Relaxed crystal structures

LiInSi2Se6 (Fdd2), relaxed in r2SCAN+rVV10:
{"group": "Fdd2", "cell": {"a": 12.072, "b": 24.025, "c": 7.294}, "sites": [["Li", "8a", 0, 0, 0.5], ["In", "8a", 0, 0, -0.0717], ["Si", "16b", 0.1045, 0.14, -0.0811], ["Se", "16b", 0.0313, 0.085, 0.1373], ["Se", "16b", 0.1722, -0.0175, -0.2845], ["Se", "16b", 0.0417, 0.1238, -0.3774]]}

LiInSi2Se6 (I-42d), relaxed in r2SCAN+rVV10:
{"group": "I-42d", "cell": {"a": 5.871, "c": 29.238}, "sites": [["In", "4a", 0, 0, 0], ["Li", "4b", 0, 0, 0.5], ["Si", "8c", 0, 0, 0.1621], ["Se", "16e", -0.2498, 0.2742, 0.0495], ["Se", "8d", 0.2411, 0.25, 0.125]]}

LiInSi2Se6 (Cc), relaxed in r2SCAN+rVV10:
{"group": "Cc", "cell": {"a": 7.193, "b": 12.184, "c": 12.833, "beta": 110.82}, "sites": [["Li", "4a", -0.327, 0.0482, 0.141], ["In", "4a", 0.1312, -0.115, 0.0245], ["Si", "4a", 0.2772, -0.0189, 0.3128], ["Si", "4a", 0.0054, -0.2343, -0.2511], ["Se", "4a", -0.0046, -0.0905, 0.1862], ["Se", "4a", -0.1708, -0.1641, -0.1534], ["Se", "4a", 0.2945, 0.0639, -0.0116], ["Se", "4a", 0.3472, -0.2925, 0.0648], ["Se", "4a", 0.567, -0.0811, 0.2903], ["Se", "4a", 0.3226, -0.1658, -0.2075]]}

TlInSi2Se6 (P1), relaxed in r2SCAN+rVV10:
{"group": "P1", "cell": {"a": 6.775, "b": 6.589, "c": 6.425, "alpha": 101.32, "beta": 96.06, "gamma": 102.42}, "sites": [["Tl", "1a", 0.579, 0.579, 0.579], ["In", "1a", 0.1405, -0.2569, 0.0251], ["Si", "1a", -0.0056, 0.1476, -0.2651], ["Si", "1a", -0.2817, 0.009, 0.1768], ["Se", "1a", 0.4247, 0.0077, 0.3132], ["Se", "1a", 0.2592, 0.3899, -0.0485], ["Se", "1a", -0.0415, 0.272, 0.4236], ["Se", "1a", 0.0781, -0.1683, -0.3482], ["Se", "1a", -0.2287, -0.3229, 0.1218], ["Se", "1a", -0.3161, 0.121, -0.1413]]}

InAlSi2Se6 (P1), relaxed in r2SCAN+rVV10:
{"group": "P1", "cell": {"a": 6.568, "b": 6.505, "c": 6.405, "alpha": 100.84, "beta": 98.15, "gamma": 101.13}, "sites": [["In", "1a", 0.579, 0.579, 0.579], ["Al", "1a", 0.1256, -0.2709, 0.0125], ["Si", "1a", -0.0203, 0.1432, -0.2618], ["Si", "1a", -0.2985, -0.0073, 0.1656], ["Se", "1a", 0.3944, -0.0271, 0.2886], ["Se", "1a", 0.241, 0.3992, -0.0374], ["Se", "1a", -0.0595, 0.2623, 0.4204], ["Se", "1a", 0.077, -0.175, -0.3301], ["Se", "1a", -0.215, -0.3323, 0.1157], ["Se", "1a", -0.3439, 0.1046, -0.1557]]}

TlInSi2Se6 (P1), relaxed in r2SCAN+rVV10:
{"group": "P1", "cell": {"a": 8.647, "b": 6.662, "c": 9.925, "alpha": 91.03, "beta": 90.79, "gamma": 106.63}, "sites": [["Tl", "1a", 0.579, 0.579, 0], ["Tl", "1a", 0.0772, 0.5685, 0.487], ["In", "1a", 0.0756, -0.2761, -0.076], ["In", "1a", 0.3672, 0.1439, 0.3587], ["Si", "1a", -0.1408, 0.1331, -0.145], ["Si", "1a", -0.0672, 0.0049, 0.2102], ["Si", "1a", 0.5811, -0.2684, 0.4149], ["Si", "1a", 0.4433, -0.0126, 0.7113], ["Se", "1a", 0.3739, -0.0553, -0.0704], ["Se", "1a", 0.101, 0.3704, -0.1716], ["Se", "1a", 0.1613, 0.2745, 0.219], ["Se", "1a", -0.1413, -0.1867, -0.225], ["Se", "1a", -0.0424, -0.3161, 0.1636], ["Se", "1a", -0.2437, 0.1101, 0.0704], ["Se", "1a", 0.8265, -0.008, 0.4237], ["Se", "1a", 0.6395, 0.4334, 0.3556], ["Se", "1a", 0.6837, 0.253, 0.7219], ["Se", "1a", 0.3987, -0.2099, 0.2675], ["Se", "1a", 0.2477, 0.0766, 0.5961], ["Se", "1a", 0.472, -0.3259, 0.6278]]}

TlInSi2Se6 (P1), relaxed in r2SCAN+rVV10:
{"group": "P1", "cell": {"a": 6.565, "b": 6.664, "c": 13.044, "alpha": 101.87, "beta": 98.54, "gamma": 99.15}, "sites": [["Tl", "1a", 0.579, 0.579, 0.2895], ["Tl", "1a", 0.5459, 0.5723, 0.7965], ["In", "1a", 0.1295, -0.2799, 0.0134], ["In", "1a", 0, 0.1421, 0.375], ["Si", "1a", -0.0254, 0.1244, -0.1309], ["Si", "1a", -0.2928, -0.0003, 0.0878], ["Si", "1a", 0.1416, -0.2774, 0.5125], ["Si", "1a", -0.3023, -0.0121, 0.5824], ["Se", "1a", 0.4081, -0.002, 0.1544], ["Se", "1a", 0.2498, 0.3646, -0.0275], ["Se", "1a", -0.0489, 0.2626, 0.1985], ["Se", "1a", 0.0661, -0.1909, -0.1715], ["Se", "1a", -0.2354, -0.3311, 0.0674], ["Se", "1a", -0.3429, 0.0964, -0.0745], ["Se", "1a", 0.3872, -0.0381, 0.646], ["Se", "1a", 0.2699, 0.4293, 0.5148], ["Se", "1a", -0.0837, 0.2478, 0.7153], ["Se", "1a", 0.1053, -0.2216, 0.3463], ["Se", "1a", -0.3644, 0.0916, 0.4298], ["Se", "1a", -0.1881, -0.3262, 0.5601]]}

TlInSi2Se6 (P1), relaxed in r2SCAN+rVV10:
{"group": "P1", "cell": {"a": 13.292, "b": 6.685, "c": 6.507, "alpha": 102.4, "beta": 97.69, "gamma": 99.84}, "sites": [["Tl", "1a", 0.2895, 0.579, 0.579], ["Tl", "1a", 0.7705, 0.6226, 0.5787], ["In", "1a", 0.0648, -0.2329, 0.0119], ["In", "1a", 0.4897, 0.1714, -0.252], ["Si", "1a", -0.0146, 0.1707, -0.2684], ["Si", "1a", -0.1557, 0.0295, 0.1617], ["Si", "1a", 0.5689, -0.2411, 0.0184], ["Si", "1a", 0.3545, 0.0234, 0.1717], ["Se", "1a", 0.2105, -0.0202, 0.3225], ["Se", "1a", 0.1212, 0.408, -0.0584], ["Se", "1a", -0.0448, 0.2915, 0.4241], ["Se", "1a", 0.0248, -0.1475, -0.3571], ["Se", "1a", -0.1198, -0.2912, 0.1096], ["Se", "1a", -0.1709, 0.1544, -0.1439], ["Se", "1a", 0.6872, 0.02, 0.275], ["Se", "1a", 0.6293, 0.4632, 0.0121], ["Se", "1a", 0.4693, 0.2952, 0.3982], ["Se", "1a", 0.5523, -0.1819, -0.3113], ["Se", "1a", 0.3094, 0.0904, -0.1485], ["Se", "1a", 0.4115, -0.2898, 0.1344]]}

TlInGe2Se6 (P1), relaxed in r2SCAN+rVV10:
{"group": "P1", "cell": {"a": 6.811, "b": 6.631, "c": 6.533, "alpha": 100.62, "beta": 96.54, "gamma": 102.41}, "sites": [["Tl", "1a", 0.579, 0.579, 0.579], ["In", "1a", 0.1355, -0.2596, 0.0233], ["Ge", "1a", -0.0096, 0.1497, -0.27], ["Ge", "1a", -0.2888, 0.009, 0.1709], ["Se", "1a", 0.4107, 0.0007, 0.3143], ["Se", "1a", 0.2626, 0.3958, -0.0456], ["Se", "1a", -0.0399, 0.2821, 0.4146], ["Se", "1a", 0.0742, -0.1771, -0.3487], ["Se", "1a", -0.2314, -0.3319, 0.1172], ["Se", "1a", -0.3345, 0.1172, -0.1572]]}

TlInSi2Se6 (Fdd2), relaxed in r2SCAN+rVV10:
{"group": "Fdd2", "cell": {"a": 10.351, "b": 24.101, "c": 8.883}, "sites": [["Tl", "8a", 0, 0, 0], ["In", "8a", 0, 0, 0.4868], ["Si", "16b", 0.0921, 0.1412, 0.5208], ["Se", "16b", 0.0184, 0.4164, 0.1707], ["Se", "16b", 0.0499, 0.2327, 0.5616], ["Se", "16b", 0.0616, 0.125, 0.2674]]}

TlInSi2Se6 (I4/mcm), relaxed in r2SCAN+rVV10:
{"group": "I4/mcm", "cell": {"a": 7.941, "c": 18.667}, "sites": [["Tl", "4a", 0, 0, 0.25], ["In", "4b", 0, 0.5, 0.25], ["Si", "8g", 0, 0.5, 0.0795], ["Se", "8h", 0.1549, 0.6549, 0], ["Se", "16l", 0.1644, 0.6644, 0.3467]]}
